Relaxed structures: P63/mmc Na3Sb(10-10) on F-43m BeS(110)

2 cells of Na3Sb(10-10) on 6 of BeS(110), with [0001] along [001]; the film is strained by +3.2% and −2.6% in the plane and +0.5% along its normal. The learned potential PET-MAD placed the film on the substrate, for up to three pairs of terminations. DFT then relaxed up to 6 Å on each side of the interface, with the rest of the substrate held and the rest of the film rigid, and the same atoms of each slab alone.

The interface (66 Be, 60 Na, 66 S and 20 Sb atoms), relaxed in r2SCAN+rVV10:
212
Lattice="0 9.7294 0 -10.3196 0 0 0 0 56" pbc="T T F"
S -8.602 3.59 7.388
S -5.162 3.59 7.388
S -1.722 3.59 7.388
S -8.602 8.455 7.388
S -5.162 8.455 7.388
S -1.722 8.455 7.388
Be -6.882 4.526 7.88
Be -3.442 4.526 7.88
Be -0.002 4.526 7.88
Be -6.882 9.39 7.88
Be -3.442 9.39 7.88
Be -0.002 9.39 7.88
Be -8.598 2.434 9.139
Be -5.158 2.434 9.139
Be -1.718 2.434 9.139
Be -8.598 7.299 9.139
Be -5.158 7.299 9.139
Be -1.718 7.299 9.139
S -10.318 1.22 9.196
S -6.878 1.22 9.196
S -3.438 1.22 9.196
S -10.318 6.085 9.196
S -6.878 6.085 9.196
S -3.438 6.085 9.196
S -8.599 3.641 10.894
S -5.159 3.641 10.894
S -1.72 3.641 10.894
Be -6.879 4.861 10.925
Be -3.439 4.861 10.925
Be 0.001 4.861 10.925
S -8.599 8.506 10.894
S -5.159 8.506 10.894
S -1.72 8.506 10.894
Be -6.879 9.726 10.925
Be -3.439 9.726 10.925
Be 0.001 9.726 10.925
S -6.88 1.216 12.618
S -3.44 1.216 12.618
S 0 1.216 12.618
Be -8.6 2.432 12.618
Be -5.16 2.432 12.618
Be -1.72 2.432 12.618
S -6.88 6.081 12.618
S -3.44 6.081 12.618
S 0 6.081 12.618
Be -8.6 7.297 12.618
Be -5.16 7.297 12.618
Be -1.72 7.297 12.618
Be -6.88 0 14.338
Be -3.44 0 14.338
Be 0 0 14.338
S -8.6 3.649 14.338
S -5.16 3.649 14.338
S -1.72 3.649 14.338
Be -6.88 4.865 14.338
Be -3.44 4.865 14.338
Be 0 4.865 14.338
S -8.6 8.513 14.338
S -5.16 8.513 14.338
S -1.72 8.513 14.338
S -6.88 1.216 16.058
S -3.44 1.216 16.058
S 0 1.216 16.058
Be -8.6 2.432 16.058
Be -5.16 2.432 16.058
Be -1.72 2.432 16.058
S -6.88 6.081 16.058
S -3.44 6.081 16.058
S 0 6.081 16.058
Be -8.6 7.297 16.058
Be -5.16 7.297 16.058
Be -1.72 7.297 16.058
Be -6.88 0 17.778
Be -3.44 0 17.778
Be 0 0 17.778
S -8.6 3.649 17.778
S -5.16 3.649 17.778
S -1.72 3.649 17.778
Be -6.88 4.865 17.778
Be -3.44 4.865 17.778
Be 0 4.865 17.778
S -8.6 8.513 17.778
S -5.16 8.513 17.778
S -1.72 8.513 17.778
S -6.88 1.216 19.498
S -3.44 1.216 19.498
S 0 1.216 19.498
Be -8.6 2.432 19.498
Be -5.16 2.432 19.498
Be -1.72 2.432 19.498
S -6.88 6.081 19.498
S -3.44 6.081 19.498
S 0 6.081 19.498
Be -8.6 7.297 19.498
Be -5.16 7.297 19.498
Be -1.72 7.297 19.498
S -8.601 3.686 21.229
S -5.169 3.68 21.188
S -1.714 3.681 21.192
Be -3.441 4.87 21.208
S -8.599 8.478 21.217
S -5.168 8.485 21.228
S -1.706 8.482 21.226
Be -10.303 9.711 21.175
Be -6.895 9.709 21.176
Be -3.435 9.677 21.161
Be -10.312 4.908 21.277
Be -6.89 4.909 21.279
S -3.434 1.224 22.798
S -10.288 1.277 22.842
S -6.913 1.271 22.84
Be -5.166 2.403 22.849
Be -1.713 2.422 22.869
Be -8.598 2.567 23.025
S -3.446 6.054 23.032
Be -8.597 7.256 22.974
Be -5.2 7.275 22.994
Be -1.687 7.272 22.989
S -6.871 6.048 23.086
S -0.009 6.056 23.078
Be -10.314 9.511 24.152
Be -6.881 9.526 24.178
Be -3.45 4.369 24.264
Be -3.437 9.619 24.289
S -5.131 3.371 24.634
S -8.599 8.603 24.641
S -1.744 3.417 24.653
S -5.154 8.616 24.681
S -1.718 8.613 24.672
S -8.602 3.608 24.821
Be -6.717 4.657 24.931
Be -0.136 4.711 24.908
Na -3.389 6.816 26.044
Na -8.53 6.401 26.059
Na -0.367 2.317 26.919
Na -6.09 2.243 27.096
Sb -5.995 5.534 27.277
Sb -0.736 5.579 27.293
Na -5.982 8.702 27.486
Na -0.751 8.753 27.451
Na -3.293 3.706 27.886
Sb -3.37 0.569 28.505
Sb -8.505 0.688 28.649
Na -8.498 3.937 28.567
Na -3.313 7.122 29.094
Na -8.536 7.205 29.089
Na -0.814 0.886 30.217
Na -5.899 0.836 30.255
Na -5.911 5.328 30.304
Na -0.79 5.303 30.314
Na -8.514 2.453 31.852
Na -3.354 2.453 31.852
Sb -8.514 5.705 31.875
Sb -3.354 5.705 31.875
Na -8.514 8.956 31.852
Na -3.354 8.956 31.852
Sb -5.934 0.839 33.366
Sb -0.774 0.839 33.366
Na -5.933 4.091 33.389
Na -0.774 4.091 33.389
Na -5.933 7.318 33.389
Na -0.773 7.318 33.389
Na -8.514 0.84 34.926
Na -3.354 0.84 34.926
Na -8.513 5.704 34.929
Na -3.353 5.704 34.929
Na -5.934 2.453 36.466
Na -0.774 2.453 36.466
Sb -5.934 5.705 36.489
Sb -0.774 5.705 36.489
Na -5.934 8.956 36.465
Na -0.774 8.956 36.465
Sb -8.514 0.839 37.98
Sb -3.354 0.839 37.98
Na -8.513 4.091 38.002
Na -3.353 4.091 38.002
Na -8.513 7.318 38.002
Na -3.353 7.318 38.002
Na -5.934 0.84 39.539
Na -0.774 0.84 39.539
Na -5.933 5.704 39.543
Na -0.773 5.704 39.543
Na -8.514 2.453 41.08
Na -3.354 2.453 41.08
Sb -8.514 5.705 41.102
Sb -3.354 5.705 41.102
Na -8.514 8.956 41.079
Na -3.354 8.956 41.079
Sb -5.934 0.839 42.593
Sb -0.774 0.839 42.593
Na -5.933 4.091 42.616
Na -0.774 4.091 42.616
Na -5.933 7.318 42.616
Na -0.773 7.318 42.616
Na -8.513 0.826 44.11
Na -3.353 0.826 44.11
Na -8.512 5.696 44.192
Na -3.352 5.696 44.192
Na -5.934 2.441 45.635
Na -0.774 2.441 45.635
Na -5.942 8.956 45.643
Na -0.782 8.956 45.643
Sb -5.934 5.704 45.885
Sb -0.774 5.704 45.885
Sb -8.512 0.837 47.135
Sb -3.352 0.837 47.135
Na -8.513 4.019 47.114
Na -3.354 4.019 47.114
Na -8.514 7.38 47.114
Na -3.354 7.38 47.114
Na -5.932 0.848 48.677
Na -0.772 0.848 48.677

The strained slab of P63/mmc Na3Sb(10-10) alone (60 Na and 20 Sb atoms), relaxed in r2SCAN+rVV10:
80
Lattice="0 9.7294 0 -10.3196 0 0 0 0 36" pbc="T T F"
Na -8.511 5.741 6.565
Na -3.353 5.739 6.556
Na -5.92 2.547 8.117
Na -0.773 2.549 8.117
Sb -5.929 5.724 8.102
Sb -0.775 5.723 8.1
Na -5.935 8.897 8.117
Na -0.769 8.895 8.114
Sb -8.511 0.863 9.351
Sb -3.351 0.865 9.352
Na -8.512 4.109 9.582
Na -3.352 4.119 9.582
Na -8.51 7.334 9.612
Na -3.349 7.338 9.612
Na -5.93 0.852 11.033
Na -0.771 0.852 11.032
Na -5.93 5.693 11.127
Na -0.771 5.692 11.127
Na -8.511 2.481 12.619
Na -3.351 2.481 12.619
Sb -8.511 5.733 12.642
Sb -3.351 5.733 12.642
Na -8.511 8.984 12.619
Na -3.351 8.984 12.619
Sb -5.931 0.867 14.133
Sb -0.771 0.867 14.133
Na -5.931 4.119 14.156
Na -0.771 4.119 14.156
Na -5.93 7.345 14.156
Na -0.771 7.345 14.156
Na -8.511 0.868 15.693
Na -3.351 0.868 15.693
Na -8.51 5.732 15.696
Na -3.351 5.732 15.696
Na -5.931 2.481 17.233
Na -0.771 2.481 17.233
Na -5.931 8.984 17.233
Na -0.771 8.984 17.233
Sb -5.931 5.733 17.256
Sb -0.771 5.733 17.256
Sb -8.511 0.867 18.747
Sb -3.351 0.867 18.747
Na -8.511 4.119 18.77
Na -3.351 4.119 18.77
Na -8.51 7.345 18.77
Na -3.35 7.345 18.77
Na -5.931 0.868 20.307
Na -0.771 0.868 20.307
Na -5.93 5.732 20.31
Na -0.771 5.732 20.31
Na -8.511 2.481 21.847
Na -3.351 2.481 21.847
Na -8.511 8.984 21.846
Na -3.351 8.984 21.846
Sb -8.511 5.733 21.87
Sb -3.351 5.733 21.87
Sb -5.931 0.867 23.361
Sb -0.771 0.867 23.361
Na -5.931 4.119 23.383
Na -0.771 4.119 23.383
Na -5.93 7.345 23.383
Na -0.771 7.345 23.383
Na -8.511 0.854 24.878
Na -3.351 0.854 24.878
Na -8.509 5.724 24.96
Na -3.349 5.724 24.96
Na -5.931 2.469 26.402
Na -0.772 2.469 26.402
Na -5.939 8.983 26.411
Na -0.78 8.983 26.411
Sb -5.931 5.731 26.652
Sb -0.772 5.731 26.652
Sb -8.509 0.865 27.902
Sb -3.349 0.865 27.902
Na -8.511 4.046 27.881
Na -3.351 4.046 27.881
Na -8.511 7.408 27.881
Na -3.351 7.408 27.881
Na -5.929 0.876 29.444
Na -0.77 0.876 29.444
